Relaxed point defects in Bi2HgO4 (C2/m)

Each is one defect in a periodic cell, named by the atoms that it adds and removes. Nearby atoms may have rearranged, and its site needn't be the most stable one. Unless it was free, the lattice is the bulk crystal's, which may come from another functional.

One O vacancy (Bi16Hg8O31, charge +2), loosely relaxed in r2SCAN+rVV10:
55
Lattice="-3.6255 7.0921 5.4285 -3.6255 -7.0921 5.4285 8.6988 0 5.4188" pbc="T T T"
O 1.237 -1.815 3.805
O 1.239 1.817 3.809
Bi -0.159 -3.495 3.851
Bi -0.162 3.501 3.86
Bi -0.351 0.004 4.039
O 4.653 -0.001 4.805
O -1.486 -1.735 4.922
O -1.49 1.74 4.924
O -1.81 -5.596 5.182
O -1.789 5.576 5.155
Hg 2.591 -1.764 5.365
Hg 2.589 1.765 5.369
O 0.3 -3.629 5.986
O 0.403 0.002 6.005
O 0.308 3.627 5.99
Bi 5.34 -0.003 6.838
Bi -0.8 -5.199 6.998
O 3.844 -1.767 6.966
Bi -0.933 -1.728 7.007
Bi -0.936 1.73 7.009
O 3.845 1.763 6.969
Bi -0.797 5.201 6.983
O -2.399 -3.488 7.099
O -2.398 0.001 7.083
O -2.4 3.493 7.099
Bi 2.39 -5.325 9.243
O 3.865 -3.529 9.203
O 3.826 -0.002 9.226
O 3.863 3.528 9.201
Bi 2.39 5.323 9.242
O -2.427 -1.765 9.33
Bi 2.372 -1.775 9.299
O -2.424 1.773 9.33
Bi 2.372 1.773 9.3
Bi -3.887 0 9.472
O 1.066 -3.567 10.282
O 0.994 -0.001 10.299
O 1.065 3.562 10.283
Hg -1.029 -1.798 10.829
Hg -1.029 1.798 10.832
Hg 5.059 -3.518 10.865
Hg 5.007 0 10.894
Hg 5.057 3.524 10.865
O 3.111 -5.428 11.276
O 3.109 5.423 11.277
O 2.985 -1.767 11.357
O 2.985 1.765 11.357
O -3.256 0.004 11.524
Bi 1.674 -3.559 12.328
Bi 1.669 -0.002 12.331
Bi 1.677 3.555 12.328
O 0.233 -1.847 12.426
O 0.233 1.844 12.429
O 0.136 -0.006 14.45
Hg 1.477 0.011 16.147

One O vacancy (Bi16Hg8O31), loosely relaxed in r2SCAN+rVV10:
55
Lattice="-3.6255 7.0921 5.4285 -3.6255 -7.0921 5.4285 8.6988 0 5.4188" pbc="T T T"
Hg 0.128 -0.001 0.49
O 1.32 -1.729 3.797
O 1.321 1.731 3.804
Bi -0.178 3.529 3.849
Bi -0.176 -3.531 3.854
Bi -0.219 0.001 3.979
O -1.466 -1.761 4.887
O 4.645 0.001 4.945
O -1.467 1.761 4.891
Hg 2.604 -1.74 5.384
Hg 2.606 1.742 5.389
O 0.367 -3.628 5.967
O 0.428 -0.002 6.013
O 0.367 3.625 5.964
Bi -0.956 -5.302 6.748
Bi -0.944 5.299 6.757
Bi -0.864 -1.778 6.95
O -2.371 -3.501 6.988
O 3.79 -1.767 7.049
O -2.34 -0.001 7.027
Bi 5.272 -0.001 6.99
Bi -0.864 1.773 6.954
O -2.365 3.501 6.99
O 3.793 1.768 7.052
O 3.772 -3.538 9.24
O -2.336 -1.782 9.216
Bi -3.821 0.001 9.209
O -2.336 1.78 9.216
O 3.775 3.541 9.243
O 3.79 -0.001 9.263
Bi 2.393 -5.381 9.365
Bi 2.286 -1.776 9.375
Bi 2.288 1.778 9.376
Bi 2.395 5.382 9.365
O -5.132 -1.837 10.12
O -5.139 1.837 10.11
O 0.988 -3.506 10.352
O 1.005 0.001 10.351
O 0.986 3.506 10.351
Hg 5.041 -3.507 10.825
Hg -1.092 -1.751 10.85
Hg 5.045 3.51 10.828
Hg 5.052 -0.001 10.863
Hg -1.094 1.751 10.852
O -3.285 0 11.282
O 2.95 -1.768 11.414
O 2.95 1.768 11.415
O 2.939 -5.281 11.45
O 2.937 5.281 11.451
Bi 1.637 -3.547 12.383
Bi 1.615 0 12.424
Bi 1.634 3.547 12.382
O 0.131 -1.735 12.492
O 0.13 1.733 12.493
O 0.201 0 14.826

One O vacancy (Bi16Hg8O31, charge +1, atomic moments summing to 0.7 μB), loosely relaxed in r2SCAN+rVV10:
55
Lattice="-3.6255 7.0921 5.4285 -3.6255 -7.0921 5.4285 8.6988 0 5.4188" pbc="T T T"
Hg -0.022 0.001 0.346
Bi -0.181 -3.529 3.849
O 1.276 -1.779 3.803
O 1.278 1.778 3.808
Bi -0.18 3.527 3.852
Bi -0.252 0.001 3.994
O -1.574 -5.329 4.813
O -1.569 5.327 4.814
O -1.461 -1.751 4.887
O 4.651 0.001 4.917
O -1.464 1.75 4.888
Hg 2.592 -1.762 5.373
Hg 2.593 1.762 5.377
O 0.364 -3.623 5.979
O 0.426 -0.001 5.999
O 0.365 3.62 5.981
Bi -0.866 -5.239 6.809
Bi -0.862 5.237 6.809
O -2.375 -3.492 7.016
Bi -0.892 -1.751 6.968
O 3.796 -1.771 7.022
O -2.365 -0.001 7.031
Bi 5.25 -0.001 6.973
Bi -0.893 1.748 6.967
O 3.798 1.773 7.025
O -2.373 3.492 7.017
O 3.797 -3.537 9.229
O -2.362 -1.777 9.249
O 3.793 0 9.243
O -2.362 1.775 9.25
O 3.799 3.538 9.231
Bi -3.859 -0.001 9.272
Bi 2.394 5.36 9.349
Bi 2.393 -5.358 9.35
Bi 2.305 -1.777 9.358
Bi 2.305 1.779 9.358
O 1.017 -3.537 10.333
O 1.007 0.001 10.339
O 1.016 3.537 10.332
Hg 5.045 -3.506 10.836
Hg -1.065 -1.755 10.84
Hg -1.065 1.753 10.84
Hg 5.047 3.508 10.838
Hg 5.029 0 10.863
O -3.294 -0.001 11.346
O 2.995 -5.316 11.419
O 2.96 -1.77 11.399
O 2.959 1.771 11.399
O 2.995 5.317 11.419
Bi 1.646 -3.545 12.375
Bi 1.643 0 12.401
Bi 1.645 3.545 12.374
O 0.163 -1.76 12.474
O 0.163 1.76 12.474
O 0.219 0.001 14.735

One O vacancy (Bi16Hg8O31, charge +2), loosely relaxed in HSE06:
55
Lattice="-3.6255 7.0921 5.4285 -3.6255 -7.0921 5.4285 8.6988 0 5.4188" pbc="T T T"
O 1.242 -1.841 3.833
O 1.243 1.844 3.836
Bi -0.13 -3.499 3.857
Bi -0.134 3.503 3.864
Bi -0.326 0.004 4.06
O 4.665 -0.001 4.81
O -1.471 -1.722 4.908
O -1.474 1.727 4.91
O -1.825 -5.611 5.187
O -1.808 5.596 5.168
Hg 2.597 -1.772 5.369
Hg 2.596 1.773 5.372
O 0.276 -3.646 5.98
O 0.407 0.002 6.007
O 0.283 3.645 5.983
Bi 5.326 -0.002 6.825
Bi -0.822 -5.19 6.977
O 3.85 -1.771 6.952
Bi -0.952 -1.724 6.981
Bi -0.955 1.723 6.983
O 3.85 1.768 6.955
Bi -0.82 5.192 6.968
O -2.394 -3.48 7.077
O -2.39 0 7.056
O -2.394 3.483 7.077
O 3.859 -3.529 9.227
O 3.816 -0.002 9.249
O 3.859 3.529 9.226
Bi 2.411 -5.329 9.27
O -2.435 -1.765 9.345
Bi 2.391 -1.777 9.323
O -2.433 1.77 9.344
Bi 2.39 1.776 9.323
Bi 2.413 5.328 9.27
Bi -3.885 -0.002 9.506
O 1.075 -3.567 10.28
O 0.994 -0.001 10.298
O 1.076 3.562 10.281
Hg -1.031 -1.791 10.823
Hg -1.032 1.792 10.825
Hg 5.057 -3.523 10.866
Hg 5.003 0 10.894
Hg 5.057 3.528 10.866
O 3.12 -5.447 11.282
O 3.121 5.445 11.282
O 2.979 -1.764 11.367
O 2.979 1.761 11.367
O -3.272 0.003 11.532
Bi 1.654 -3.557 12.31
Bi 1.653 -0.002 12.31
Bi 1.656 3.553 12.31
O 0.232 -1.849 12.405
O 0.232 1.847 12.407
O 0.142 -0.004 14.457
Hg 1.477 0.01 16.123

One O vacancy (Bi16Hg8O31, charge +1, atomic moments summing to 0.7 μB), loosely relaxed in HSE06:
55
Lattice="-3.6255 7.0921 5.4285 -3.6255 -7.0921 5.4285 8.6988 0 5.4188" pbc="T T T"
Hg -0.037 0.001 0.305
O 1.266 -1.796 3.832
O 1.267 1.796 3.837
Bi -0.155 -3.533 3.873
Bi -0.155 3.533 3.874
Bi -0.236 0.001 4.012
O -1.568 -5.343 4.83
O -1.564 5.34 4.831
O -1.452 -1.748 4.883
O 4.655 0.001 4.905
O -1.454 1.747 4.884
Hg 2.589 -1.767 5.377
Hg 2.591 1.767 5.38
O 0.35 -3.64 5.989
O 0.414 -0.001 6.004
O 0.351 3.638 5.99
Bi -0.876 -5.235 6.803
Bi -0.873 5.233 6.804
Bi -0.922 -1.745 6.947
Bi 5.232 -0.001 6.946
Bi -0.922 1.742 6.947
O -2.369 -3.496 7.002
O 3.805 -1.771 7
O -2.367 -0.001 7.017
O 3.806 1.771 7.003
O -2.367 3.495 7.004
O 3.8 -3.541 9.248
O 3.801 3.542 9.249
O -2.368 -1.775 9.271
Bi -3.849 -0.001 9.318
O 3.793 0 9.258
O -2.368 1.773 9.272
Bi 2.408 -5.356 9.364
Bi 2.329 -1.779 9.372
Bi 2.33 1.781 9.372
Bi 2.41 5.358 9.363
O 1.019 -3.53 10.325
O 1.016 0.001 10.331
O 1.019 3.531 10.324
Hg 5.051 -3.521 10.837
Hg -1.058 -1.756 10.835
Hg -1.058 1.755 10.835
Hg 5.052 3.522 10.839
Hg 5.027 0 10.863
O 2.986 -5.318 11.414
O 2.956 -1.771 11.399
O -3.295 0 11.369
O 2.956 1.772 11.399
O 2.985 5.319 11.414
Bi 1.628 -3.545 12.349
Bi 1.627 3.544 12.349
Bi 1.626 -0.001 12.376
O 0.171 -1.76 12.451
O 0.17 1.76 12.451
O 0.207 0.001 14.736

One O vacancy (Bi16Hg8O31), relaxed in HSE06:
55
Lattice="-3.6255 7.0921 5.4285 -3.6255 -7.0921 5.4285 8.6988 0 5.4188" pbc="T T T"
Hg 0.126 -0.001 0.496
O 1.313 -1.736 3.823
O 1.313 1.739 3.831
Bi -0.155 -3.534 3.874
Bi -0.156 3.533 3.874
Bi -0.198 0.001 3.99
O -1.457 -1.761 4.878
O 4.65 0.001 4.936
O -1.459 1.76 4.881
Hg 2.602 -1.746 5.386
Hg 2.604 1.747 5.391
O 0.354 -3.641 5.974
O 0.414 -0.002 6.012
O 0.356 3.638 5.973
Bi -0.97 -5.297 6.733
Bi -0.959 5.292 6.74
Bi -0.891 -1.773 6.925
Bi -0.892 1.767 6.928
O -2.368 -3.504 6.972
O 3.799 -1.767 7.025
O -2.347 -0.002 7.009
Bi 5.251 -0.001 6.967
O 3.801 1.768 7.029
O -2.362 3.503 6.974
O -2.34 -1.777 9.237
Bi -3.808 0 9.235
O -2.341 1.775 9.238
O 3.775 -3.544 9.257
O 3.791 0 9.275
O 3.777 3.547 9.26
Bi 2.42 -5.385 9.384
Bi 2.311 -1.778 9.393
Bi 2.311 1.781 9.394
Bi 2.422 5.388 9.383
O -5.118 -1.841 10.123
O -5.123 1.841 10.115
O 0.984 -3.494 10.346
O 0.983 3.494 10.345
O 1.019 0.001 10.351
Hg 5.041 -3.522 10.826
Hg -1.085 -1.751 10.848
Hg -1.087 1.75 10.85
Hg 5.046 3.525 10.829
Hg 5.047 -0.001 10.859
O -3.301 0.001 11.294
O 2.948 -1.771 11.415
O 2.948 1.772 11.416
O 2.925 -5.273 11.452
O 2.924 5.273 11.453
Bi 1.618 -3.546 12.357
Bi 1.599 0 12.407
Bi 1.615 3.546 12.357
O 0.133 -1.725 12.477
O 0.132 1.724 12.478
O 0.196 0 14.841
